Relaxed structures from a DFT study of these cases:
- Cu in place of one Ta atom in the top plane of the Ta(110) surface
- Cu in place of one Ta atom 2.2 Å below the Ta(110) surface
- Cu in place of one Ta atom 4.6 Å below the Ta(110) surface

They can include metastable forms, forms that only their symmetry keeps from distorting, and reference structures, such as a clean host or a free molecule. Many lattices were held, and may come from another functional. Learned potentials proposed many of the starting structures, and made any amorphous part.

A slab (1 Cu and 47 Ta atoms), relaxed in rev-vdW-DF2 with the first 16 atoms held:
48
Lattice="8.0841 0 0 -2.6947 7.6218 0 0 0 25.2" pbc="T T F"
Ta 4.042 0 5.5
Ta 6.737 0.953 5.5
Ta 1.347 1.906 5.5
Ta 4.042 2.858 5.5
Ta -1.347 3.811 5.5
Ta 1.347 4.764 5.5
Ta 4.042 5.716 5.5
Ta -1.347 6.669 5.5
Ta 0 0 7.834
Ta 2.695 0.953 7.834
Ta 5.389 1.906 7.834
Ta 0 2.858 7.834
Ta 2.695 3.811 7.834
Ta 5.389 4.764 7.834
Ta 0 5.716 7.834
Ta 2.695 6.669 7.834
Ta 4.04 0.003 10.145
Ta 6.735 0.95 10.15
Ta 1.351 4.768 10.15
Ta 4.045 5.715 10.145
Ta 1.344 1.909 10.155
Ta 4.042 2.859 10.158
Ta -1.343 3.809 10.155
Ta -1.347 6.67 10.158
Ta 0.003 0.01 12.498
Ta 2.693 0.956 12.49
Ta 5.398 1.912 12.498
Ta 0.001 2.859 12.539
Ta 2.688 3.807 12.498
Ta 5.393 4.763 12.49
Ta -0.002 5.708 12.498
Ta 2.696 6.67 12.477
Ta 4.036 0.006 14.838
Ta 6.723 0.933 14.836
Ta 4.043 2.859 14.805
Ta 1.363 4.785 14.836
Ta 4.05 5.712 14.838
Ta -1.347 6.67 14.805
Ta 1.37 1.891 14.857
Ta 6.716 3.827 14.857
Cu 0 2.86 16.932
Ta 5.365 1.902 17.026
Ta 2.72 3.816 17.026
Ta -0.004 5.742 17.026
Ta 5.394 7.598 17.026
Ta 2.716 0.939 17.072
Ta 5.369 4.779 17.072
Ta 2.695 6.67 17.107

A slab (1 Cu and 47 Ta atoms), relaxed in rev-vdW-DF2 with the first 16 atoms held:
48
Lattice="8.0841 0 0 -2.6947 7.6218 0 0 0 25.2" pbc="T T F"
Ta 4.042 0 5.5
Ta 6.737 0.953 5.5
Ta 1.347 1.906 5.5
Ta 4.042 2.858 5.5
Ta -1.347 3.811 5.5
Ta 1.347 4.764 5.5
Ta 4.042 5.716 5.5
Ta -1.347 6.669 5.5
Ta 0 0 7.834
Ta 2.695 0.953 7.834
Ta 5.389 1.906 7.834
Ta 0 2.858 7.834
Ta 2.695 3.811 7.834
Ta 5.389 4.764 7.834
Ta 0 5.716 7.834
Ta 2.695 6.669 7.834
Ta 1.346 1.904 10.149
Ta 4.041 5.715 10.137
Ta 6.741 0.964 10.156
Ta 4.036 2.845 10.156
Ta 6.732 3.813 10.154
Ta 1.337 4.754 10.156
Ta -1.338 6.677 10.156
Ta 1.351 7.618 10.154
Ta 2.687 0.954 12.476
Ta 5.387 1.903 12.501
Ta 0.003 2.852 12.477
Ta 2.699 3.817 12.475
Ta 5.393 4.757 12.494
Ta -0.002 5.714 12.501
Ta 2.687 6.67 12.494
Ta 5.382 7.611 12.475
Cu 1.345 1.901 14.676
Ta 6.772 0.968 14.829
Ta 4.002 2.837 14.829
Ta 6.71 3.826 14.783
Ta 1.341 4.719 14.829
Ta 4.04 5.713 14.821
Ta -1.345 6.708 14.829
Ta 1.37 7.601 14.784
Ta 2.65 0.98 16.945
Ta 0.042 2.825 16.942
Ta 5.388 1.903 17.048
Ta 5.411 4.744 17.029
Ta -0.002 5.714 17.048
Ta 2.669 6.683 17.028
Ta 2.718 3.843 17.089
Ta 5.363 7.584 17.089

A slab (1 Cu and 47 Ta atoms), relaxed in rev-vdW-DF2 with the first 16 atoms held:
48
Lattice="8.0841 0 0 -2.6947 7.6218 0 0 0 25.2" pbc="T T F"
Ta 4.042 0 5.5
Ta 6.737 0.953 5.5
Ta 1.347 1.906 5.5
Ta 4.042 2.858 5.5
Ta -1.347 3.811 5.5
Ta 1.347 4.764 5.5
Ta 4.042 5.716 5.5
Ta -1.347 6.669 5.5
Ta 0 0 7.834
Ta 2.695 0.953 7.834
Ta 5.389 1.906 7.834
Ta 0 2.858 7.834
Ta 2.695 3.811 7.834
Ta 5.389 4.764 7.834
Ta 0 5.716 7.834
Ta 2.695 6.669 7.834
Ta 6.731 0.958 10.149
Ta 1.348 1.906 10.146
Ta 4.049 2.855 10.149
Ta -1.342 3.819 10.131
Ta 4.043 5.717 10.146
Ta 1.343 7.615 10.131
Ta 1.355 4.76 10.157
Ta -1.354 6.675 10.157
Ta 2.704 0.969 12.462
Cu 5.39 1.907 12.486
Ta -0.008 2.844 12.462
Ta 2.68 3.824 12.465
Ta 5.379 4.752 12.462
Ta 0.001 5.718 12.473
Ta 2.707 6.683 12.462
Ta -2.678 7.612 12.465
Ta 6.732 0.958 14.787
Ta 1.348 1.907 14.771
Ta 4.049 2.856 14.787
Ta -1.344 3.816 14.782
Ta 1.354 4.761 14.773
Ta 4.043 5.718 14.771
Ta -1.352 6.675 14.773
Ta 1.346 7.62 14.782
Ta 2.702 0.959 17.007
Ta 5.391 1.907 17.009
Ta -0.005 2.856 17.007
Ta 2.68 3.824 17.015
Ta 5.389 4.758 17.007
Ta 0.001 5.718 17.032
Ta 2.698 6.678 17.007
Ta -2.678 7.612 17.015
